Relaxed structures: amorphous SiO2/HfO2 with an oxide layer of 50% Ga and 50% Ra

Each slab has the added oxide between SiO2 below and HfO2 above. Learned potentials melted, quenched and relaxed it. DFT then relaxed only its middle, for up to 12 steps.

A slab (Ga4Hf24O106Ra4Si24), relaxed in r2SCAN:
162
Lattice="10.5 0 0 0 10.5 0 0 0 30" pbc="T T F"
O 5.676 0.878 5.44
O 5.989 3.707 5.572
O 4.788 8.552 5.656
O 7.83 5.786 5.847
O 5.156 6.067 6.202
Si 5.959 2.256 6.322
Si 6.423 5.077 6.348
O -0.001 6.681 6.295
O 2.629 6.923 6.334
Si 5.198 10.013 6.259
Si 4.192 7.309 6.562
O 2.158 2.069 6.716
O 1.403 4.589 6.711
Si 8.938 6.659 6.702
O 8.448 8.192 6.695
O 8.978 0.225 6.93
O 7.445 2.252 6.945
O 3.774 10.405 6.928
Si 1.363 6.176 7.035
O 10.113 2.678 7.238
O 6.44 9.789 7.28
O 4.737 2.256 7.422
Si 1.163 3.161 7.398
Si 3.377 1.341 7.512
Si 8.837 1.728 7.543
Si 8.029 9.513 7.488
O 6.666 4.734 7.942
O 8.926 6.031 8.213
O 4.245 7.67 8.159
O 1.363 6.406 8.662
O 6.693 7.176 8.783
Si 7.486 5.762 8.896
O 2.813 1.052 9.009
O 1.645 3.34 8.954
O 8.263 9.516 9.098
O 8.643 1.626 9.15
Si 5.213 7.354 9.4
Si 8.347 0.324 10.046
Si 2.313 2.245 9.978
Si 0.966 6.882 10.145
O 5.079 5.927 10.25
O 0.1 8.217 10.416
O 7.589 5.367 10.451
O 5.074 8.474 10.57
O 3.512 3.006 10.759
O 2.431 7.021 10.854
O 7.057 0.321 11.001
O 1.366 1.434 11.011
O 0.198 5.696 10.995
O 9.609 0.213 11.079
Si 6.231 5.5 11.382
Si 0.31 0.843 12.048
Ga 9.867 8.824 11.99
O 6.16 4.152 12.196
Si 5.216 8.137 12.16
Si 3.315 3.632 12.252
O 1.693 3.653 12.347
O 6.282 6.883 12.336
O 3.649 5.215 12.437
Si 2.814 6.593 12.354
Si 10.479 5.951 12.576
Si 6.975 10.459 12.595
O 9.395 7.14 12.816
O 3.823 7.738 12.907
O 5.707 9.471 12.915
O 0.575 9.971 12.877
O 8.232 9.438 12.978
O 10.318 2.006 13.076
O 1.42 6.478 13.21
O 6.837 1.315 13.399
O 4.03 2.743 13.369
O 9.994 4.613 13.358
Ga 5.871 2.872 13.463
Si 0.593 3.392 13.466
Hf 8.412 7.931 14.618
O 2.043 0.687 14.853
O 1.234 3.517 14.921
O 10.149 8.537 15.044
O 6.282 3.396 15.153
Ga 0.566 10.149 15.235
Ga 2.349 2.244 15.719
O 8.298 6.335 15.751
O 7.403 8.763 16.163
O 9.688 0.568 16.297
Ra 8.97 3.572 16.334
O 4.129 2.28 16.427
Si 5.754 2.589 16.459
O 6.63 1.19 16.607
O 1.328 9.587 16.889
Ra 4.228 9.873 16.86
Ra 0.961 7.015 17.141
O 1.228 2.392 17.238
Hf 7.982 10.334 17.371
O 6.302 3.495 17.691
Hf 7.799 7.002 17.674
Hf 0.658 0.668 17.954
O 9.225 5.657 18.134
O 9.074 8.538 18.232
O 6.07 6.46 18.381
O 2.69 0.484 18.595
O 6.465 9.807 18.593
O 9.254 0.537 18.924
O 2.278 5.645 18.977
O 8.831 3.258 19.181
Ra 2.86 3.167 19.3
O 2.278 8.426 19.36
O 5.199 1.711 19.57
Hf 6.59 3.139 19.657
O 0.879 1.302 20.026
Hf 9.356 5.216 20.143
O 7.971 6.916 20.126
O 5.068 4.363 20.304
Hf 9.307 8.494 20.264
Hf 2.331 10.163 20.324
Hf 6.051 0.125 20.383
Hf 5.901 6.18 20.396
O 0.114 6.851 20.356
Hf 9.539 1.967 20.541
Hf 2.29 6.791 20.457
O 7.501 1.643 20.737
O 4.236 7.031 20.824
O 0.259 3.905 20.889
O 7.551 4.534 20.929
O 4.227 9.831 20.92
O 0.492 9.427 20.968
O 7.684 9.44 20.976
O 2.371 0.362 22.536
O 5.87 0.365 22.536
O 9.363 0.366 22.537
O 2.372 5.612 22.535
O 5.869 5.615 22.535
O 9.363 5.615 22.535
O 2.375 3.086 22.727
O 5.875 3.088 22.733
O 9.375 3.09 22.733
O 2.376 8.336 22.728
O 5.876 8.339 22.733
O 9.374 8.34 22.733
Hf 0.625 4.202 23.019
Hf 4.125 4.203 23.019
Hf 7.624 4.205 23.022
Hf 0.626 9.452 23.02
Hf 4.126 9.453 23.021
Hf 7.624 9.456 23.024
Hf 2.375 1.617 24.119
Hf 5.875 1.618 24.122
Hf 9.374 1.619 24.122
Hf 2.376 6.866 24.118
Hf 5.875 6.866 24.121
Hf 9.374 6.869 24.121
O 0.622 0.323 24.489
O 4.125 0.323 24.492
O 7.62 0.326 24.497
O 0.627 2.764 24.546
O 4.123 2.765 24.546
O 7.626 2.768 24.548
O 0.622 5.573 24.487
O 4.125 5.572 24.491
O 7.62 5.575 24.494
O 0.627 8.014 24.545
O 4.124 8.014 24.547
O 7.626 8.017 24.548

A slab (Ga4Hf24O106Ra4Si24), relaxed in r2SCAN:
162
Lattice="10.5 0 0 0 10.5 0 0 0 29" pbc="T T F"
O 1.223 1.496 5.195
O 0.797 4.043 5.188
O 8.543 4.627 5.164
O 10.306 6.548 5.186
O 5.775 4.204 5.425
O 3.434 2.932 5.479
O 0.224 9.252 5.523
Si 10.056 5 5.668
Si 1.808 2.898 5.804
Si 1.114 0.074 5.976
Si 7.151 4.893 5.988
O 6.842 6.506 6.02
O 2.092 7.518 6.016
O 2.669 10.062 6.029
Si 0.482 7.724 6.068
O 4.549 8.046 6.326
Si 4.738 3.371 6.382
Si 3.081 8.616 6.664
Si 5.918 7.465 6.957
O 5.706 2.26 7.152
O 0.391 0.531 7.344
O 10.038 4.964 7.299
O 1.788 3.089 7.441
O 7.397 4.171 7.434
O 6.677 8.809 7.439
O 8.363 1.619 7.529
O 4.088 4.281 7.578
O 0.072 7.45 7.643
Si 7.131 2.637 7.919
Si 9.507 0.617 8.152
O 5.611 6.534 8.249
O 2.691 8.867 8.229
Si 2.647 4.184 8.314
O 1.87 5.605 8.303
Si 0.286 5.98 8.324
O 8.942 9.605 8.256
Si 7.537 9.067 8.784
O 7.066 2.709 9.514
O 9.84 1.135 9.636
O 7.604 7.673 9.588
Si 6.277 6.741 9.724
O 6.837 10.192 9.713
O 2.481 3.673 9.843
Si 2.822 9.308 9.757
O 10.315 5.737 9.856
O 4.237 10.082 9.899
O 1.703 10.29 10.336
O 4.855 3.775 10.507
O 6.687 5.496 10.613
O 5.148 7.497 10.575
Si 5.57 10.488 10.656
Si 6.17 2.93 10.826
O 2.709 8.033 10.76
O 9.744 3.34 10.947
Si 9.745 1.723 11.127
Si 3.396 4.019 11.132
O 5.574 1.491 11.2
Si 10.028 4.895 11.216
Si 3.84 7.111 11.432
O 3.355 5.608 11.461
O 8.424 1.175 11.864
Si 1.339 10.365 11.934
O 0.542 1.293 12.039
O 8.783 5.615 11.951
O 6.972 3.547 12.093
Si 7.242 5.16 12.125
O 5.762 9.795 12.128
O 0.323 9.185 12.347
O 0.603 4.994 12.443
O 3.027 3.226 12.454
Ga 7.385 0.179 12.909
O 2.68 10.291 12.891
O 4.18 7.57 12.957
Ga 4.267 9.435 13.234
O 7.892 8.96 13.446
O 6.697 5.828 13.458
Hf 9.797 8.513 13.898
Si 0.21 5.277 14.01
Ga 2.959 3.752 14.173
O 0.419 6.85 14.37
O 7.147 0.66 14.633
O 9.277 4.819 14.613
Ga 4.521 6.659 14.693
O 1.439 4.614 14.883
O 4.274 4.838 14.908
O 4.924 9.628 14.884
O 10.189 9.93 15.099
O 3.432 2.363 15.248
O 3.064 7.523 15.319
Hf 6.859 9.184 15.334
Hf 7.521 5.692 15.435
O 6.052 7.215 15.541
O 6.818 3.765 15.557
O 8.611 7.722 15.616
Ra 9.029 2.151 15.811
Ra 2.476 10.369 15.877
Hf 5.069 3.043 16.197
Hf 1.696 6.497 16.285
O 0.983 8.205 16.92
Hf 9.576 8.986 17.093
O 7.565 9.76 17.115
O 0.235 5.532 17.438
O 7.419 5.655 17.471
O 10.48 0.263 17.642
O 4.745 1.45 17.553
O 5.007 4.301 17.692
O 2.983 6.278 17.833
O 7.567 2.658 18.191
O 10.389 2.9 18.687
O 9.44 8.201 18.828
O 2.783 3.128 18.905
Hf 6.839 4.423 18.871
Hf 10.467 4.775 19.142
Hf 3.609 4.922 19.081
Ra 6.873 7.952 19.198
Hf 0.083 1.131 19.37
Hf 3.85 1.584 19.372
Hf 6.897 1.291 19.451
Ra 1.527 8.078 19.534
O 1.966 0.413 19.828
O 5.36 0.046 19.897
O 8.736 0.461 19.94
O 5.517 2.738 19.852
O 8.625 5.083 19.887
O 5.391 5.516 19.927
O 1.723 5.363 19.987
O 0.068 1.526 21.589
O 3.575 1.522 21.584
O 7.08 1.523 21.584
O 0.078 6.778 21.598
O 3.584 6.777 21.59
O 7.079 6.776 21.593
O 3.579 4.249 21.775
O 7.078 4.248 21.784
O 0.075 4.252 21.787
O 0.073 9.498 21.79
O 3.574 9.497 21.783
O 7.078 9.495 21.785
Hf 1.824 0.115 22.073
Hf 5.327 0.111 22.067
Hf 8.824 0.115 22.073
Hf 1.829 5.368 22.074
Hf 5.328 5.366 22.072
Hf 8.826 5.367 22.079
Hf 0.074 2.779 23.174
Hf 3.576 2.78 23.166
Hf 7.075 2.775 23.17
Hf 0.075 8.031 23.183
Hf 3.577 8.028 23.176
Hf 7.076 8.028 23.18
O 1.824 1.487 23.54
O 5.327 1.483 23.536
O 8.822 1.484 23.547
O 1.835 6.736 23.548
O 5.327 6.733 23.549
O 1.829 3.928 23.596
O 5.323 3.925 23.596
O 8.824 3.926 23.604
O 8.825 6.735 23.555
O 1.825 9.179 23.604
O 5.326 9.177 23.6
O 8.824 9.179 23.608

A slab (Ga4Hf24O106Ra4Si24), relaxed in r2SCAN:
162
Lattice="10.5 0 0 0 10.5 0 0 0 29" pbc="T T F"
O 4.267 8.167 5.117
O 4.216 2.88 5.245
O 5.078 5.465 5.17
O 3.462 0.288 5.359
O 1.594 2.156 5.639
O 9.48 2.924 5.557
O 6.843 3.628 5.609
Si 5.203 6.975 5.796
O 1.657 8.867 5.756
Si 3.172 1.799 5.916
Si 5.261 3.991 5.87
O 6.788 7.422 5.898
Si 3.259 9.254 5.867
O 10.28 0.239 5.992
O 8.656 5.58 6.079
O 9.494 8.159 6.128
Si 0.085 1.847 6.188
Si 8.335 3.964 6.184
Si 0.212 9.227 6.479
Si 8.275 7.118 6.56
O 4.516 6.729 7.236
O 3.715 9.208 7.437
O 3.427 1.845 7.527
O 4.916 3.97 7.482
O 0.013 2.103 7.79
O 8.313 3.641 7.764
O 0.502 9.185 8.098
O 8.092 7.309 8.18
Si 3.869 7.798 8.235
Si 4.4 2.756 8.456
Si 9.313 2.744 8.658
O 2.362 7.375 8.663
O 5.733 1.923 8.851
Si 0.98 8.091 9.208
O 8.343 1.59 9.267
O 4.973 7.918 9.38
O 10.283 6.996 9.532
Si 8.652 7.124 9.636
O 3.896 3.447 9.83
Si 6.889 1.738 9.96
O 10.078 3.39 9.961
O 7.957 5.778 10.229
O 8.316 8.465 10.501
O 1.145 8.86 10.619
O 6.701 0.291 10.742
O 6.909 3.215 10.773
O 1.808 4.434 10.83
O 4.082 5.972 10.798
Si 4.697 7.508 10.926
Si 0.75 3.233 11.101
Si 3.438 4.466 11.051
O 1.367 1.737 11.319
Si 7.353 4.693 11.298
O 3.612 8.582 11.367
Si 7.187 9.333 11.368
O 6.06 8.158 11.614
Si 2.132 8.715 11.912
O 6.272 5.519 12.181
O 8.553 4.588 12.34
O 3.768 3.945 12.541
O 0.213 3.472 12.626
O 1.714 7.369 12.707
O 2.17 10.093 12.737
Si 1.364 1.014 12.834
O 7.913 9.637 12.766
Ra 9.623 7.102 12.951
O 10.405 0.568 13.302
Si 9.296 3.592 13.38
O 4.345 6.791 13.42
O 8.347 2.299 13.537
Si 5.816 6.19 13.591
Ga 8.697 0.462 13.827
O 2.204 1.868 13.925
Ga 3.064 3.477 14.197
Ga 2.7 6.742 14.244
O 6.806 7.308 14.353
O 9.504 4.6 14.637
O 2.036 5.035 14.799
O 5.933 5.077 14.776
O 9.46 8.745 14.969
O 1.982 8.117 15.203
O 7.549 0.083 15.315
Ga 7.671 8.729 15.308
O 4.145 3.025 15.651
Ra 7.018 2.883 15.828
O 9.868 2.53 15.99
Ra 3.632 10.317 16.022
Hf 0.374 4.547 16.169
O 4.287 7.128 16.246
Hf 0.431 8.458 16.324
O 0.826 0.142 16.423
Hf 6.069 6.306 16.379
O 10.268 6.488 16.413
O 1.711 2.875 16.626
Si 0.532 1.716 16.744
O 7.337 7.825 16.916
Hf 3.607 3.316 17.581
O 4.874 5.13 17.691
O 7.318 5.236 17.68
O 5.619 1.985 17.78
O 2.264 5.061 17.895
O 1.773 8.062 17.904
Hf 3.476 6.84 18.08
O 9.692 8.414 18.12
O 10.091 4.672 18.154
O 4.228 8.829 18.192
Ra 8.367 0.144 18.273
O 0.105 1.752 18.316
Hf 8.898 6.472 18.279
O 3.107 1.508 18.44
Hf 6.092 5.081 19.492
Hf 1.476 1.211 19.63
O 4.467 3.615 19.646
Hf 1.037 5.011 19.565
Hf 0.739 8.367 19.612
Hf 5.494 1.931 19.704
O 4.875 6.842 19.651
O 10.213 6.6 19.827
O 0.069 10.21 19.847
O 6.048 10.322 19.825
O 7.065 3.169 20.033
O 7.579 6.43 19.979
Hf 4.666 8.912 20.021
O 1.77 3.195 20.14
O 2.233 6.698 20.08
O 2.674 9.947 20.183
O 0.923 1.423 21.75
O 0.923 8.422 21.749
O 6.174 8.418 21.749
O 6.173 1.42 21.75
O 0.923 4.921 21.752
O 6.171 4.923 21.752
O 8.703 1.419 21.95
O 3.451 4.925 21.95
O 3.452 8.423 21.948
O 8.702 8.42 21.947
O 3.451 1.423 21.951
O 8.701 4.917 21.951
Hf 2.341 3.173 22.234
Hf 7.59 3.168 22.236
Hf 2.34 6.674 22.235
Hf 7.591 6.669 22.234
Hf 2.341 10.172 22.235
Hf 7.591 10.171 22.234
Hf 4.926 1.421 23.337
Hf 10.179 1.418 23.337
Hf 4.926 4.922 23.338
Hf 10.177 4.917 23.337
Hf 4.928 8.421 23.336
Hf 10.176 8.418 23.336
O 0.975 3.17 23.708
O 6.221 3.17 23.706
O 0.975 6.672 23.708
O 6.225 6.673 23.709
O 0.975 10.17 23.708
O 6.223 10.173 23.706
O 3.781 3.175 23.763
O 9.033 3.168 23.762
O 3.784 6.675 23.762
O 9.034 6.669 23.759
O 3.783 10.171 23.761
O 9.033 10.169 23.761

A slab (Ga4Hf24O106Ra4Si24), relaxed in r2SCAN:
162
Lattice="10.5 0 0 0 10.5 0 0 0 29" pbc="T T F"
O 6.141 0.869 5.104
O 4.824 8.987 5.225
O 6.362 3.542 5.331
O 5.346 5.989 5.282
O 8.602 1.873 5.391
O 3.577 0.885 5.724
Si 7.016 2.098 5.731
Si 4.957 0.007 5.832
O 0.947 1.643 5.865
O 10.083 3.88 5.854
O 9.335 6.486 5.915
Si 5.143 7.518 5.892
O 1.465 5.712 5.958
Si 9.977 2.309 6.2
Si 5.979 4.816 6.26
Si 10.425 5.354 6.41
O 6.708 7.78 6.372
Si 2.174 0.802 6.545
O 1.809 9.721 6.517
Si 7.979 6.825 6.79
O 3.753 7.246 6.755
O 7.331 5.355 6.98
Si 2.366 6.455 7.109
O 6.782 2.084 7.344
O 5.356 10.391 7.43
O 5.014 4.557 7.541
O 9.706 1.882 7.746
O 1.222 7.476 7.654
Si 1.21 9.049 7.864
O 10.347 5.186 8.026
O 2.41 1.189 8.141
O 8.545 7.534 8.11
O 10.334 9.829 8.139
Si 6.513 0.741 8.201
O 2.702 5.34 8.236
O 7.905 10.429 8.219
Si 9.359 0.531 8.58
Si 4.13 4.897 8.857
O 2.216 9.326 9.094
Si 2.482 0.33 9.61
O 6.046 1.292 9.594
Si 10.314 5.337 9.665
Si 8.254 7.451 9.668
O 4.191 3.569 9.817
O 4.479 6.089 9.949
O 6.693 7.344 9.923
O 9.249 1.11 10.059
O 8.92 6.045 10.14
O 0.942 6.317 10.345
O 3.877 0.258 10.471
O 10.466 3.939 10.463
O 8.729 8.759 10.482
O 1.239 0.667 10.692
Si 5.405 0.693 10.933
O 6.497 4.25 11.013
Ga 6.223 6.004 10.969
Si 5.073 3.495 11.219
Si 10.216 0.939 11.304
Ga 3.775 6.972 11.461
O 2.444 8.149 11.452
O 6.591 10.198 11.469
O 5.223 2.011 11.846
Si 1.257 7.035 11.777
Si 8.059 9.461 11.8
Si 0.243 3.709 12.084
O 9.371 10.375 12.244
O 10.245 2.155 12.339
O 1.867 3.48 12.27
O 4.322 4.393 12.328
O 5.353 6.996 12.327
O 2.422 5.997 12.567
O 0.185 7.679 12.691
O 7.673 8.489 13.011
Si 2.88 4.443 13.069
O 10.118 4.674 13.138
Ga 5.918 8.287 13.591
O 4.69 9.652 13.631
Ra 1.514 9.903 13.626
O 3.104 4.16 14.606
O 3.985 1.45 14.908
Ra 9.432 6.955 14.898
Si 4.331 10.378 15.07
O 6.13 7.459 15.18
Ra 9.371 2.596 15.379
O 1.201 1.209 15.742
O 3.056 9.643 15.749
O 0.519 8.955 15.879
Hf 2.573 2.606 15.973
O 8.169 4.798 16.031
O 5.554 10.108 16.121
O 0.98 3.957 16.227
Ga 6.721 8.536 16.536
O 8.251 9.507 16.497
Ra 5.093 5.278 16.684
Hf 1.445 10.016 17.104
O 3.103 3.668 17.618
O 7.143 6.921 17.615
O 3.152 1.208 17.673
O 2.784 6.303 17.776
O 10.231 6.328 17.81
Hf 8.466 5.157 17.887
O 10.144 0.683 17.972
O 6.663 1.31 17.95
Hf 1.333 4.876 17.953
Hf 4.834 0.09 18.07
O 9.726 3.632 18.284
Hf 8.255 10.437 18.255
O 3.674 9.073 18.393
O 6.364 9.246 18.477
O 6.934 4.166 18.58
O 1.176 8.725 18.795
Hf 3.022 7.482 19.323
Hf 3.109 2.481 19.424
Hf 10.344 2.126 19.477
Hf 6.436 2.569 19.543
O 1.409 3.584 19.534
Hf 6.823 7.577 19.509
Hf 10.235 7.554 19.453
O 8.652 8.873 19.471
O 4.735 3.53 19.745
O 4.953 6.791 19.801
O 4.859 0.99 19.899
O 8.413 1.362 19.932
O 8.425 6.293 19.913
O 1.507 1.09 19.985
O 1.348 6.338 19.985
O 3.162 2.299 21.6
O 6.67 2.296 21.599
O 10.169 2.297 21.602
O 3.163 7.548 21.597
O 6.67 7.546 21.595
O 10.168 7.546 21.597
O 3.17 5.022 21.792
O 6.672 5.02 21.787
O 10.173 5.018 21.793
O 3.171 10.274 21.791
O 6.672 10.271 21.793
O 10.172 10.27 21.792
Hf 1.42 0.891 22.085
Hf 4.922 0.888 22.083
Hf 8.423 0.888 22.085
Hf 1.421 6.139 22.084
Hf 4.923 6.138 22.078
Hf 8.423 6.137 22.08
Hf 3.171 3.556 23.183
Hf 6.673 3.554 23.18
Hf 10.172 3.553 23.186
Hf 3.17 8.805 23.181
Hf 6.672 8.801 23.18
Hf 10.171 8.801 23.182
O 4.921 7.512 23.546
O 8.42 7.509 23.549
O 1.42 2.263 23.557
O 4.92 2.264 23.551
O 8.422 2.261 23.555
O 1.423 4.705 23.613
O 4.924 4.704 23.607
O 8.42 4.704 23.609
O 1.419 7.513 23.553
O 1.422 9.954 23.611
O 4.921 9.952 23.61
O 8.422 9.951 23.612

A slab (Ga4Hf24O106Ra4Si24), relaxed in r2SCAN:
162
Lattice="10.5 0 0 0 10.5 0 0 0 29" pbc="T T F"
O 1.266 4.502 5.082
O 0.423 7.21 5.191
O 9.204 5.132 5.259
O 2.024 1.841 5.408
O 6.231 4.824 5.447
O 7.524 7.031 5.516
O 1.295 9.807 5.476
Si 0.225 5.643 5.647
O 9.134 9.117 5.63
O 6.347 9.361 5.597
O 3.734 3.728 5.791
Si 2.143 3.384 5.911
Si 7.704 5.474 5.854
Si 0.193 8.676 5.916
O 3.873 10.435 5.999
Si 2.305 0.413 6.141
Si 7.675 8.526 6.077
Si 4.957 4.532 6.476
Si 5.14 9.681 6.672
O 4.251 5.845 7.114
O 0.579 5.734 7.241
O 7.866 5.01 7.402
O 4.654 8.32 7.412
O 1.551 3.405 7.453
O 0.396 8.59 7.507
O 2.048 0.667 7.725
O 5.615 3.677 7.693
O 7.579 8.41 7.703
O 5.914 10.472 7.874
O 7.849 2.363 8.142
Si 7.139 3.821 8.222
Si 4.088 7.032 8.201
Si 1.022 4.642 8.365
O 2.556 7.418 8.552
Si 7.001 9.549 8.697
Si 1.189 8.236 8.855
O 8.319 10.462 9.066
O 10.137 4.347 9.24
Si 2.083 0.532 9.347
Si 8.007 1.479 9.495
O 2.089 4.581 9.62
O 4.761 6.597 9.598
O 1.258 9.66 9.63
O 0.336 7.21 9.714
O 7.479 4.265 9.764
O 1.565 1.929 10.042
O 6.504 8.831 10.044
O 3.485 0.107 10.069
O 6.594 1.391 10.282
Si 8.985 3.902 10.305
O 9.094 2.265 10.403
Si 1.972 3.366 10.739
O 8.55 7.232 10.802
Si 10.103 7.505 11.111
Si 4.721 6.853 11.205
Si 7.256 8.065 11.289
O 3.384 3.092 11.444
O 3.977 8.299 11.494
Si 3.768 9.954 11.546
O 10.294 8.963 11.705
O 9.116 4.53 11.799
O 6.204 6.955 11.8
Si 6.203 1.482 11.851
O 1.059 3.877 12.014
O 4.195 5.496 11.97
O 5.018 0.357 12.071
O 5.788 3.062 12.1
O 0.34 6.481 12.128
Si 4.435 3.916 12.357
O 7.586 9.039 12.466
Si 10.474 4.976 12.577
O 2.55 10.114 12.645
O 7.472 1.336 12.824
Ga 0.799 9.652 12.995
Ga 8.4 10.36 13.315
O 10.156 0.455 13.619
O 4.252 3.741 13.98
O 10.386 5.161 14.191
O 5.636 0.579 14.662
O 0.593 8.734 14.681
Ga 5.067 2.341 14.899
O 8.199 9.698 15.107
Ga 0.053 6.983 15.238
Ra 3.247 9.816 15.444
Ra 1.93 3.735 15.743
Hf 10.141 0.042 15.765
O 8.831 1.517 15.933
Hf 7.072 0.592 16.002
O 3.777 1.843 16.038
O 1.295 1.014 16.095
Ra 8.547 4.034 16.101
O 1.513 6.542 16.21
O 9.068 6.984 16.294
O 6.245 2.542 16.381
Ra 4.895 6.83 17.564
O 6.148 0.089 17.704
O 0.037 2.796 17.818
O 10.259 10.332 17.812
Hf 4.66 1.683 17.898
O 7.057 5.485 17.913
O 3.204 0.146 18.02
O 2.965 5.197 17.963
O 10.15 5.289 18.067
O 2.918 2.648 18.206
Hf 1.313 1.391 18.342
Hf 1.396 6.492 18.251
Hf 8.676 6.741 18.291
O 2.619 8.027 18.515
O 7.96 8.555 18.826
O 5.188 3.15 19.132
O 10.394 7.695 19.062
O 8.289 3.177 19.443
O 5.079 8.476 19.51
Hf 10.172 3.879 19.572
Hf 3.175 4.108 19.633
Hf 6.745 4.381 19.633
Hf 3.324 9.479 19.638
Hf 9.88 9.536 19.586
Hf 6.558 9.814 19.607
O 4.853 0.5 20.043
O 1.31 2.75 20.022
O 1.288 10.476 19.975
O 8.339 0.252 20.133
O 1.446 5.418 20.051
O 4.833 5.456 20.079
O 8.367 5.742 20.12
O 3.111 4.375 21.731
O 6.615 4.367 21.734
O 10.111 4.37 21.731
O 3.106 9.621 21.731
O 6.613 9.617 21.736
O 10.103 9.62 21.734
O 3.112 1.645 21.933
O 6.612 1.642 21.939
O 10.11 1.646 21.935
O 3.11 6.897 21.917
O 6.609 6.891 21.924
O 10.107 6.895 21.921
Hf 1.359 0.531 22.22
Hf 4.86 0.531 22.227
Hf 8.361 0.528 22.228
Hf 1.358 5.78 22.209
Hf 4.857 5.778 22.215
Hf 8.359 5.776 22.215
Hf 3.112 3.117 23.317
Hf 6.613 3.113 23.321
Hf 10.113 3.116 23.319
Hf 3.108 8.361 23.31
Hf 6.61 8.359 23.315
Hf 10.108 8.36 23.313
O 1.363 1.965 23.748
O 1.361 4.406 23.682
O 4.859 4.404 23.686
O 8.364 4.403 23.689
O 1.359 7.21 23.737
O 4.856 7.209 23.741
O 8.358 7.207 23.741
O 4.854 9.649 23.689
O 8.357 9.648 23.694
O 1.355 9.65 23.685
O 4.861 1.965 23.753
O 8.363 1.963 23.756

A slab (Ga4Hf24O106Ra4Si24), relaxed in r2SCAN:
162
Lattice="10.5 0 0 0 10.5 0 0 0 29" pbc="T T F"
O 4.432 2.27 5.022
O 1.666 3.479 5.139
O 6.175 0.134 5.307
O 7.003 2.709 5.44
O 9.395 3.806 5.366
Si 5.783 1.675 5.749
O 8.606 9.774 5.691
Si 3.135 2.977 5.755
O 7.207 5.324 5.982
O 6.801 7.912 5.964
O 0.163 8.031 6.014
Si 0.353 3.848 6.09
Si 7.929 3.869 6.092
Si 7.053 9.508 6.133
O 0.58 0.2 6.247
O 3.737 4.37 6.32
Si 10.016 9.482 6.43
O 2.503 6.864 6.466
O 0.433 5.36 6.707
O 2.725 1.775 6.76
Si 6.63 6.561 6.869
Si 0.928 6.899 6.92
Si 3.577 5.791 7.066
Si 1.262 1.297 7.25
O 0.365 2.667 7.237
O 5.041 6.431 7.157
O 5.627 1.62 7.383
O 8.175 3.65 7.679
O 6.676 9.743 7.706
O 9.646 9.429 7.998
O 7.392 6.573 8.313
Si 6.426 0.661 8.441
O 2.892 5.455 8.497
O 0.65 7.372 8.475
O 1.536 0.612 8.679
O 7.923 1.244 8.704
Si 8.104 2.818 9.033
Si 10.18 8.486 9.196
O 6.633 3.101 9.716
O 5.775 0.203 9.835
O 9.492 2.978 9.826
Si 7.819 6.644 9.892
Si 2.856 5.013 10.019
O 9.064 7.666 9.982
O 4.258 4.226 10.103
Si 1.288 0.281 10.246
O 1.572 4.037 10.285
O 0.269 9.52 10.3
O 8.211 5.201 10.494
Si 5.381 3.31 10.69
Si 0.254 3.195 10.805
O 6.722 7.302 10.918
O 2.614 10.202 10.939
O 0.84 1.656 11.048
O 4.546 1.958 11.149
O 3.007 6.221 11.063
Si 5.492 0.619 11.353
O 5.989 3.838 12.091
O 10.234 3.941 12.144
O 6.779 1.248 12.16
Ga 8.482 4.632 12.238
O 4.778 9.968 12.196
Si 3.163 9.71 12.402
Si 6.635 7.157 12.537
Si 3.481 6.611 12.593
O 2.919 8.142 12.742
O 5.104 6.716 12.86
Si 6.567 2.614 13.069
O 7.701 6.068 13.145
O 6.968 8.563 13.32
Ra 2.754 2.723 13.414
O 7.941 3.308 13.535
O 2.547 0.109 13.551
O 2.901 5.517 13.588
O 5.37 2.366 14.105
Si 6.946 9.196 14.81
O 5.512 10.075 15.145
O 8.204 10.143 15.089
Ra 1.136 5.545 15.518
Ra 0.937 9.904 15.542
Ga 5.139 1.418 15.771
Ra 6.834 4.987 15.753
O 6.551 7.933 15.839
O 3.434 2.038 16.024
Ga 4.757 8.582 16.049
Ga 8.4 1.188 16.063
O 10.044 1.913 16.09
O 3.175 7.807 16.122
O 6.823 2.132 16.211
O 10.299 7.538 16.187
O 1.45 3.581 17.749
O 5.034 1.031 17.864
O 8.434 3.537 17.916
O 5.058 3.587 17.87
O 8.283 6.239 17.898
O 5.047 6.342 17.919
O 4.967 8.867 17.879
O 1.48 1.035 17.961
O 8.408 0.972 17.966
O 1.523 6.287 17.997
O 1.434 8.82 17.994
O 8.413 8.784 17.993
Hf 3.186 2.367 18.084
Hf 10.142 7.631 18.136
Hf 10.277 2.361 18.15
Hf 3.12 7.63 18.281
Hf 6.713 2.413 18.375
Hf 6.737 7.647 18.353
Hf 1.463 4.933 19.477
Hf 4.955 4.99 19.451
Hf 8.492 4.964 19.477
Hf 1.441 10.223 19.507
Hf 8.476 10.166 19.527
Hf 4.937 10.271 19.491
O 10.246 3.833 19.639
O 3.211 3.854 19.572
O 3.234 9.109 19.708
O 10.202 9.116 19.721
O 6.712 3.894 19.777
O 6.655 9.112 19.764
O 10.194 1.148 19.881
O 3.271 1.162 19.858
O 3.246 6.37 19.926
O 10.164 6.351 19.869
O 6.682 1.137 19.954
O 6.716 6.414 19.959
O 1.46 5.244 21.601
O 4.959 5.247 21.599
O 8.469 5.245 21.601
O 1.461 10.494 21.6
O 4.962 10.498 21.6
O 8.469 10.494 21.601
O 1.46 2.522 21.796
O 4.957 2.525 21.793
O 8.458 2.522 21.798
O 1.457 7.772 21.8
O 4.957 7.774 21.796
O 8.454 7.771 21.799
Hf 3.208 1.411 22.084
Hf 6.707 1.412 22.085
Hf 10.209 1.409 22.084
Hf 3.206 6.662 22.085
Hf 6.705 6.661 22.087
Hf 10.206 6.659 22.087
Hf 1.46 3.996 23.185
Hf 4.958 3.997 23.184
Hf 8.461 3.996 23.185
Hf 1.458 9.246 23.186
Hf 4.958 9.247 23.185
Hf 8.458 9.245 23.186
O 3.207 0.041 23.556
O 6.71 0.041 23.555
O 10.21 0.039 23.558
O 3.21 2.85 23.61
O 10.209 2.85 23.608
O 6.706 2.851 23.609
O 3.208 5.292 23.558
O 6.709 5.29 23.555
O 10.21 5.29 23.56
O 3.208 8.101 23.611
O 6.704 8.1 23.613
O 10.205 8.099 23.61
